Relaxed crystal structures

Mg5Co2O8 (Immm), no spin, relaxed in r2SCAN+U:
{"group": "Immm", "cell": {"a": 5.763, "b": 5.847, "c": 8.262}, "sites": [["Co", "2a", 0, 0, 0], ["Co", "2b", 0, 0.5, 0.5], ["Mg", "2d", 0.5, 0, 0.5], ["Mg", "8k", 0.25, 0.25, 0.25], ["O", "8n", 0.2432, 0.2248, 0], ["O", "4i", 0, 0, 0.2323], ["O", "4j", 0.5, 0, 0.2427]]}

Co3Al2O6 (C2/m), relaxed in r2SCAN+U:
{"group": "C2/m", "cell": {"a": 5.033, "b": 8.737, "c": 5.053, "beta": 109.39}, "sites": [["Al", "4g", 0, 0.1698, 0], ["Co", "2c", 0, 0, 0.5], ["Co", "4h", 0, 0.6544, 0.5], ["O", "4i", 0.2063, 0, 0.2279], ["O", "8j", 0.2661, 0.3128, 0.2313]]}

Ni3Co2O6 (C2/m), relaxed in r2SCAN+U:
{"group": "C2/m", "cell": {"a": 5.025, "b": 8.687, "c": 4.965, "beta": 109.36}, "sites": [["Co", "4g", 0, 0.1683, 0], ["Ni", "2c", 0, 0, 0.5], ["Ni", "4h", 0, 0.6553, 0.5], ["O", "4i", 0.215, 0, 0.2378], ["O", "8j", 0.265, 0.3157, 0.2422]]}

CoRhO3 (R3c), relaxed in r2SCAN+U:
{"group": "R3c", "cell": {"a": 5.097, "c": 13.499}, "sites": [["Co", "6a", 0, 0, 0.154], ["Rh", "6a", 0, 0, 0.353], ["O", "18b", 0.307, 0.0012, 0.2562]]}

Co2O3 (R-3c), relaxed in HSE06:
{"group": "R-3c", "cell": {"a": 4.743, "c": 12.89}, "sites": [["Co", "12c", 0, 0, 0.3469], ["O", "18e", 0.3023, 0, 0.25]]}
